Relaxed structures from a DFT study of interstitial H at the perfect basal screw dislocation in AlN (P63mc)

They can include metastable forms and reference structures, such as a clean host or a free molecule. Learned potentials proposed many of the starting structures, and made any amorphous part.

The defect in the dipole's cell (Al288HN288, net moment 1 μB), relaxed in r2SCAN:
577
Lattice="16.2484 -14.9327 1.5532 16.1962 14.9327 -1.5536 0 0 12.4276" pbc="T T T"
N 22.723 7.186 -0.697
Al 10.136 7.749 -0.587
Al 20.931 7.774 -0.506
N 20.936 9.672 -0.472
N 20.907 4.751 -0.413
Al 11.945 5.275 -0.382
N 11.932 7.169 -0.43
N 17.325 7.186 -0.38
Al 15.531 7.77 -0.363
N 15.533 9.664 -0.359
Al 11.936 10.241 -0.437
Al 17.326 10.26 -0.361
N 15.536 4.689 -0.288
Al 17.325 5.291 -0.31
N 17.323 12.155 -0.289
Al 15.53 12.742 -0.258
N 11.928 2.188 -0.164
N 17.315 2.199 -0.14
Al 15.527 2.792 -0.14
N 15.564 -0.296 0.119
N 20.933 -0.287 0.146
Al 17.351 0.302 0.095
Al 22.645 0.495 0.104
Al 11.96 0.287 0.156
N 3.773 2.203 0.187
Al 29.05 2.794 0.177
N 17.349 -2.782 0.296
Al 15.557 -2.194 0.266
N 10.201 -0.308 0.348
N 25.431 2.221 0.276
N 11.964 -2.796 0.353
Al 20.972 -2.182 0.395
Al 10.177 -2.194 0.496
Al 7.442 2.789 0.524
N 10.163 -5.263 0.61
N 7.439 4.685 0.592
Al 25.447 5.279 0.565
Al 22.761 -4.671 0.655
N 22.758 -2.769 0.657
Al 23.661 2.789 0.816
Al 23.642 7.762 0.838
Al 6.534 -4.671 0.914
N 23.663 4.702 0.877
N 26.392 -5.292 0.95
N 6.522 -2.771 0.951
Al 9.224 5.268 0.961
N 9.213 7.17 0.954
Al 26.405 -2.189 1.091
Al 20.011 5.319 1.148
N 20.017 7.206 1.069
Al 12.839 7.76 1.129
N 12.841 9.652 1.122
Al 20.025 10.254 1.102
N 28.19 -2.798 1.214
Al 4.731 -2.198 1.166
N 26.402 -0.3 1.249
N 9.178 2.186 1.237
N 12.849 4.682 1.196
N 18.228 4.699 1.248
N 14.633 7.175 1.191
Al 18.224 7.781 1.165
N 18.227 9.674 1.183
Al 14.633 10.251 1.197
Al 6.481 0.324 1.302
N 20.01 2.206 1.315
Al 14.639 5.279 1.252
N 14.634 12.146 1.28
Al 18.226 12.741 1.273
N 4.72 -0.3 1.373
N 31.776 -0.293 1.445
Al 28.167 0.293 1.415
N 14.628 2.193 1.432
Al 12.84 2.788 1.374
Al 18.219 2.798 1.383
Al 1.117 0.303 1.464
N 14.646 -12.734 1.671
Al 18.24 -12.133 1.701
N 12.878 -0.303 1.725
N 18.279 -0.291 1.677
Al 14.657 0.294 1.652
Al 20.078 0.312 1.688
N 28.139 2.194 1.719
N 18.256 -10.234 1.843
Al 14.658 -9.653 1.849
N 14.661 -2.788 1.836
Al 18.25 -2.19 1.836
Al 4.681 2.808 1.782
N 12.866 -10.243 1.904
Al 20.047 -9.638 1.936
N 14.655 -7.756 1.914
Al 18.249 -7.166 1.937
N 18.254 -5.271 1.928
Al 14.657 -4.684 1.915
N 20.036 -2.798 1.934
Al 12.868 -2.199 1.879
Al 9.223 0.271 1.893
N 6.436 2.177 1.943
Al 26.351 2.791 1.871
N 20.049 -7.741 2.03
Al 12.86 -7.168 1.979
N 12.865 -5.274 1.993
Al 20.047 -4.693 1.998
N 9.243 -7.751 2.146
N 9.238 -2.777 2.093
N 26.364 4.683 2.084
Al 6.505 5.272 2.134
N 23.675 -5.248 2.248
Al 9.247 -4.678 2.179
Al 23.753 -2.243 2.208
Al 23.669 -7.163 2.258
N 23.829 -0.409 2.348
H 22.761 1.4 2.335
N 7.453 -5.264 2.441
N 22.729 7.166 2.415
Al 25.497 -4.715 2.499
Al 7.455 -2.188 2.493
N 22.667 2.405 2.545
Al 22.736 5.255 2.467
Al 10.14 7.741 2.526
N 25.509 -2.841 2.601
N 10.156 4.682 2.56
Al 20.936 7.769 2.605
N 20.939 9.668 2.637
N 3.82 -2.781 2.72
N 7.503 -0.294 2.707
N 20.917 4.737 2.699
Al 11.946 5.273 2.724
N 11.935 7.166 2.676
N 17.327 7.183 2.727
Al 15.532 7.768 2.744
N 15.533 9.662 2.749
Al 11.943 10.233 2.673
Al 17.326 10.259 2.746
Al 29.089 -2.199 2.797
Al 10.152 2.794 2.779
Al 20.873 2.855 2.825
N 15.539 4.688 2.82
Al 17.329 5.287 2.797
N 17.323 12.154 2.819
Al 15.53 12.74 2.85
Al 25.463 0.264 2.862
N 11.928 2.188 2.941
N 2.024 -0.292 2.99
N 29.087 -0.302 2.953
Al 3.806 0.311 2.975
Al 30.868 0.296 3.016
N 17.323 2.199 2.967
Al 15.533 2.79 2.965
N 17.34 -12.731 3.229
Al 15.549 -12.141 3.241
N 15.569 -0.297 3.222
Al 17.357 0.301 3.198
N 20.963 -0.363 3.336
Al 11.96 0.287 3.262
N 3.773 2.203 3.293
Al 29.052 2.79 3.283
N 15.559 -10.243 3.387
Al 17.35 -9.649 3.403
N 17.356 -2.783 3.404
Al 15.561 -2.195 3.373
N 25.405 2.171 3.436
N 20.957 -10.225 3.488
Al 11.958 -9.654 3.484
N 11.951 -7.756 3.538
N 17.349 -7.755 3.48
Al 15.554 -7.167 3.468
N 15.56 -5.271 3.47
Al 17.352 -4.681 3.472
N 11.963 -2.798 3.46
Al 20.878 -2.271 3.512
N 10.201 -0.308 3.453
Al 20.96 -7.159 3.601
N 20.968 -5.247 3.586
Al 11.958 -4.69 3.552
Al 10.176 -2.194 3.602
Al 7.441 2.789 3.629
Al 10.155 -7.169 3.688
N 10.162 -5.269 3.717
N 7.438 4.686 3.697
Al 25.442 5.267 3.683
N 22.752 -7.757 3.783
Al 22.759 -4.658 3.78
N 22.74 -2.698 3.804
Al 22.777 -0.426 3.774
Al 23.642 7.763 3.945
Al 6.535 -4.671 4.02
N 23.656 4.673 4.023
N 26.399 -5.302 4.07
N 6.522 -2.772 4.057
Al 23.666 2.761 4.069
Al 9.225 5.266 4.07
N 9.215 7.166 4.065
Al 26.409 -2.214 4.204
N 20.02 7.196 4.178
Al 12.84 7.757 4.238
N 12.843 9.649 4.233
Al 20.026 10.255 4.208
N 28.197 -2.808 4.326
Al 4.731 -2.198 4.272
N 9.177 2.186 4.342
N 12.849 4.681 4.303
Al 20.019 5.307 4.26
N 14.634 7.173 4.298
Al 18.226 7.776 4.272
N 18.229 9.67 4.289
Al 14.634 10.248 4.305
N 26.434 -0.329 4.394
Al 6.48 0.325 4.409
N 20.002 2.195 4.426
N 18.231 4.698 4.358
Al 14.64 5.278 4.358
N 14.636 12.143 4.389
Al 18.226 12.741 4.38
N 4.719 -0.3 4.479
Al 28.187 0.285 4.534
N 14.629 2.193 4.536
Al 12.841 2.787 4.48
Al 18.219 2.8 4.496
N 31.777 -0.294 4.551
Al 1.117 0.302 4.57
N 14.647 -12.736 4.778
Al 18.239 -12.134 4.807
N 12.877 -0.303 4.83
N 18.258 -0.297 4.786
Al 14.656 0.293 4.756
Al 20.042 0.31 4.802
N 28.151 2.188 4.828
N 18.255 -10.235 4.95
N 14.66 -2.789 4.942
Al 4.681 2.808 4.889
N 12.866 -10.246 5.011
Al 14.657 -9.654 4.955
Al 20.046 -9.64 5.04
N 14.654 -7.757 5.02
Al 18.247 -7.169 5.044
N 18.249 -5.276 5.036
Al 14.657 -4.685 5.022
Al 12.867 -2.199 4.985
Al 18.243 -2.196 4.96
Al 9.222 0.271 4.999
N 6.435 2.178 5.049
Al 26.37 2.784 4.985
N 20.047 -7.745 5.133
Al 12.858 -7.17 5.084
N 12.864 -5.276 5.098
Al 20.041 -4.701 5.134
N 20.027 -2.809 5.087
N 9.237 -2.776 5.199
N 26.372 4.677 5.194
Al 6.505 5.268 5.242
N 9.24 -7.762 5.257
N 23.68 -5.258 5.348
Al 9.247 -4.677 5.285
N 23.772 -0.439 5.345
Al 23.671 -7.173 5.362
N 7.454 -5.265 5.546
Al 23.741 -2.309 5.458
N 22.726 7.177 5.523
Al 25.499 -4.726 5.614
Al 7.455 -2.188 5.599
Al 22.73 5.276 5.581
Al 10.138 7.743 5.64
N 25.512 -2.841 5.728
N 22.675 2.138 5.742
N 10.156 4.678 5.667
Al 20.934 7.775 5.712
N 20.938 9.671 5.744
N 3.82 -2.781 5.826
N 7.503 -0.293 5.813
N 20.934 4.701 5.803
Al 11.945 5.273 5.831
N 11.934 7.167 5.784
N 17.326 7.182 5.833
Al 11.941 10.231 5.784
Al 29.093 -2.203 5.908
Al 10.152 2.791 5.885
Al 20.922 2.8 5.935
N 15.537 4.688 5.926
Al 17.327 5.288 5.904
Al 15.532 7.767 5.851
N 15.534 9.662 5.857
Al 17.327 10.257 5.853
N 17.324 12.152 5.926
Al 25.472 0.247 5.958
N 11.928 2.187 6.047
Al 15.532 12.739 5.959
N 2.024 -0.293 6.097
N 29.1 -0.307 6.069
Al 3.806 0.311 6.082
Al 30.876 0.296 6.126
N 17.316 2.198 6.072
Al 15.528 2.791 6.072
N 17.34 -12.733 6.336
Al 15.551 -12.142 6.347
N 15.559 -0.298 6.329
Al 17.342 0.302 6.305
N 20.959 -0.317 6.415
Al 11.96 0.286 6.367
N 3.773 2.202 6.399
Al 29.06 2.791 6.391
N 15.56 -10.244 6.493
Al 17.351 -9.65 6.511
N 17.344 -2.787 6.516
Al 15.554 -2.195 6.482
N 25.41 2.169 6.531
N 20.955 -10.225 6.594
Al 11.962 -9.654 6.591
N 11.951 -7.756 6.645
N 17.35 -7.755 6.589
Al 15.554 -7.168 6.575
N 15.557 -5.273 6.577
Al 17.349 -4.684 6.581
N 11.963 -2.797 6.565
Al 20.958 -2.217 6.635
N 10.2 -0.308 6.559
Al 22.716 0.324 6.621
Al 20.954 -7.179 6.711
N 20.958 -5.285 6.698
Al 11.959 -4.69 6.658
Al 10.177 -2.193 6.707
Al 7.442 2.787 6.737
Al 10.156 -7.166 6.793
N 10.162 -5.268 6.822
N 7.439 4.683 6.805
Al 25.45 5.282 6.786
N 22.754 -7.762 6.889
Al 22.753 -4.718 6.901
N 22.734 -2.833 6.92
Al 6.535 -4.669 7.125
Al 23.671 2.806 7.15
N 23.661 4.695 7.12
Al 23.644 7.774 7.051
N 26.396 -5.298 7.186
N 6.522 -2.77 7.163
Al 9.227 5.26 7.178
N 9.218 7.157 7.175
Al 26.416 -2.213 7.326
N 20.021 7.188 7.278
Al 12.838 7.759 7.346
N 12.842 9.65 7.343
Al 20.025 10.259 7.314
N 28.198 -2.81 7.437
Al 4.731 -2.197 7.379
N 9.178 2.185 7.45
N 12.846 4.682 7.41
Al 20.02 5.293 7.357
N 14.632 7.174 7.405
Al 18.226 7.774 7.377
N 18.23 9.669 7.396
Al 14.633 10.249 7.413
N 26.433 -0.327 7.488
Al 6.481 0.324 7.516
N 19.992 2.198 7.535
N 18.228 4.699 7.462
Al 14.636 5.279 7.465
N 14.635 12.144 7.497
Al 18.226 12.742 7.487
N 4.72 -0.3 7.586
Al 28.187 0.287 7.639
N 14.623 2.193 7.641
Al 12.837 2.788 7.587
Al 18.213 2.801 7.599
N 31.78 -0.295 7.661
Al 1.119 0.302 7.678
N 14.653 -12.737 7.886
Al 18.239 -12.136 7.914
N 12.873 -0.304 7.937
N 18.245 -0.298 7.886
Al 14.65 0.294 7.863
Al 20.022 0.311 7.899
N 28.152 2.191 7.932
N 14.657 -2.79 8.05
Al 4.681 2.805 7.997
N 12.871 -10.245 8.118
N 18.254 -10.238 8.057
Al 14.661 -9.653 8.062
N 14.655 -7.756 8.127
N 18.254 -5.271 8.143
Al 14.656 -4.685 8.129
Al 12.866 -2.199 8.092
Al 18.249 -2.197 8.06
Al 9.223 0.27 8.106
Al 26.373 2.795 8.085
Al 20.045 -9.646 8.151
N 20.045 -7.754 8.246
Al 12.86 -7.168 8.191
Al 18.251 -7.166 8.152
N 12.864 -5.275 8.205
Al 20.048 -4.686 8.232
N 20.037 -2.79 8.18
N 6.436 2.176 8.157
N 9.239 -2.773 8.305
N 23.734 -0.322 8.253
N 26.377 4.688 8.292
N 9.241 -7.752 8.362
Al 9.249 -4.673 8.39
Al 6.504 5.264 8.351
Al 23.675 -7.187 8.477
N 23.684 -5.291 8.463
Al 23.684 -2.206 8.465
N 22.723 7.193 8.623
N 7.455 -5.257 8.652
Al 25.477 -4.697 8.72
Al 7.455 -2.188 8.706
Al 22.724 5.299 8.68
Al 10.135 7.753 8.743
N 25.467 -2.8 8.825
N 22.658 2.171 8.791
N 10.157 4.675 8.776
Al 20.929 7.779 8.813
N 20.936 9.675 8.848
N 3.82 -2.779 8.932
N 7.503 -0.294 8.921
N 20.93 4.715 8.91
Al 11.944 5.275 8.939
N 11.931 7.17 8.892
N 17.324 7.185 8.939
Al 11.934 10.24 8.888
Al 29.091 -2.199 9.017
Al 25.441 0.272 9.037
Al 10.153 2.79 8.994
Al 20.906 2.816 9.04
N 15.533 4.69 9.032
Al 17.322 5.291 9.007
Al 15.53 7.769 8.957
N 15.534 9.663 8.964
Al 17.327 10.258 8.959
N 17.324 12.153 9.032
Al 15.532 12.742 9.065
N 2.025 -0.292 9.206
N 29.096 -0.303 9.175
Al 3.807 0.311 9.19
Al 30.874 0.297 9.233
N 11.928 2.187 9.156
N 17.304 2.199 9.174
Al 15.521 2.793 9.176
N 17.343 -12.733 9.444
N 15.553 -0.298 9.435
Al 17.333 0.302 9.408
Al 15.554 -12.14 9.455
N 20.942 -0.295 9.504
Al 11.96 0.286 9.476
N 3.773 2.202 9.508
Al 29.063 2.795 9.496
N 15.562 -10.243 9.6
Al 17.353 -9.648 9.618
N 17.348 -2.786 9.619
Al 15.556 -2.196 9.587
Al 22.702 0.345 9.605
N 25.397 2.196 9.617
N 20.955 -10.23 9.703
Al 11.967 -9.648 9.696
N 17.351 -7.753 9.696
Al 15.555 -7.166 9.682
N 15.558 -5.271 9.684
Al 17.351 -4.681 9.687
N 11.964 -2.795 9.673
Al 20.956 -2.197 9.73
N 10.201 -0.308 9.667
N 11.954 -7.751 9.751
Al 20.958 -7.172 9.816
N 20.964 -5.275 9.799
Al 11.961 -4.687 9.765
Al 10.177 -2.193 9.815
Al 7.442 2.787 9.846
Al 10.159 -7.157 9.898
N 10.164 -5.261 9.928
N 7.439 4.682 9.914
Al 25.455 5.301 9.883
N 22.751 -7.77 10.001
Al 22.759 -4.686 9.986
N 22.738 -2.79 9.983
Al 6.535 -4.668 10.233
Al 23.651 2.855 10.193
N 23.669 4.735 10.2
Al 23.642 7.773 10.159
N 26.389 -5.284 10.285
N 6.522 -2.769 10.271
Al 9.226 5.263 10.282
N 9.215 7.16 10.276
Al 26.397 -2.187 10.42
N 20.016 7.201 10.381
N 12.841 9.654 10.445
Al 20.024 10.257 10.422
N 28.183 -2.799 10.54
Al 4.731 -2.197 10.487
N 12.847 4.682 10.517
Al 20.008 5.312 10.458
N 14.632 7.176 10.512
Al 12.838 7.762 10.451
Al 18.223 7.778 10.484
N 18.228 9.672 10.503
Al 14.632 10.252 10.518
N 26.413 -0.3 10.581
Al 6.481 0.324 10.624
N 9.178 2.184 10.559
N 19.962 2.209 10.629
N 18.22 4.705 10.566
Al 14.637 5.28 10.573
N 14.633 12.147 10.601
Al 18.226 12.742 10.593
N 4.72 -0.3 10.694
Al 28.173 0.295 10.741
Al 12.839 2.788 10.695
Al 18.194 2.808 10.699
N 31.779 -0.293 10.768
Al 1.118 0.303 10.786
N 14.626 2.194 10.752
N 14.654 -12.735 10.991
Al 18.24 -12.135 11.022
N 12.876 -0.302 11.046
N 18.235 -0.298 10.986
Al 14.654 0.294 10.973
Al 20.003 0.324 10.988
N 28.151 2.198 11.03
Al 4.682 2.808 11.104
N 12.872 -10.241 11.223
N 18.255 -10.236 11.164
Al 14.662 -9.651 11.169
N 14.656 -7.755 11.234
N 18.257 -5.267 11.249
Al 14.657 -4.683 11.236
N 14.659 -2.788 11.157
Al 12.867 -2.198 11.2
Al 18.253 -2.195 11.162
Al 9.223 0.27 11.215
Al 26.375 2.812 11.172
Al 20.046 -9.642 11.257
Al 12.861 -7.165 11.298
Al 18.252 -7.163 11.258
N 12.865 -5.273 11.312
Al 20.053 -4.679 11.331
N 20.044 -2.784 11.28
N 23.719 -0.295 11.27
N 6.436 2.176 11.265
N 20.047 -7.75 11.351
N 9.239 -2.774 11.413
N 26.376 4.702 11.39
N 9.245 -7.737 11.464
Al 9.248 -4.675 11.499
Al 23.675 -2.175 11.535
Al 6.506 5.271 11.457
Al 23.673 -7.176 11.578
N 23.681 -5.274 11.561
N 22.62 2.32 11.75
N 7.454 -5.257 11.76
Al 25.474 -4.682 11.819
Al 7.455 -2.189 11.814
Al 22.723 5.282 11.783
N 25.458 -2.781 11.925
N 10.156 4.679 11.883
N 3.82 -2.779 12.04
N 7.504 -0.294 12.028
Al 29.089 -2.194 12.117
Al 25.411 0.31 12.142
Al 10.152 2.792 12.101
Al 20.879 2.867 12.106
N 2.025 -0.292 12.312
N 29.09 -0.298 12.276
Al 3.806 0.311 12.297
Al 30.869 0.299 12.338
N 17.341 -12.731 12.551
Al 15.551 -12.14 12.563
N 15.561 -10.242 12.708
Al 17.352 -9.648 12.724
N 20.957 -10.225 12.81
Al 11.967 -9.645 12.802
N 17.351 -7.752 12.801
Al 15.555 -7.166 12.789
N 15.559 -5.271 12.791
Al 17.351 -4.679 12.792
N 11.956 -7.749 12.857
Al 20.961 -7.167 12.919
N 20.969 -5.27 12.9
Al 11.96 -4.688 12.873
Al 10.159 -7.161 13.008
N 22.755 -7.76 13.107
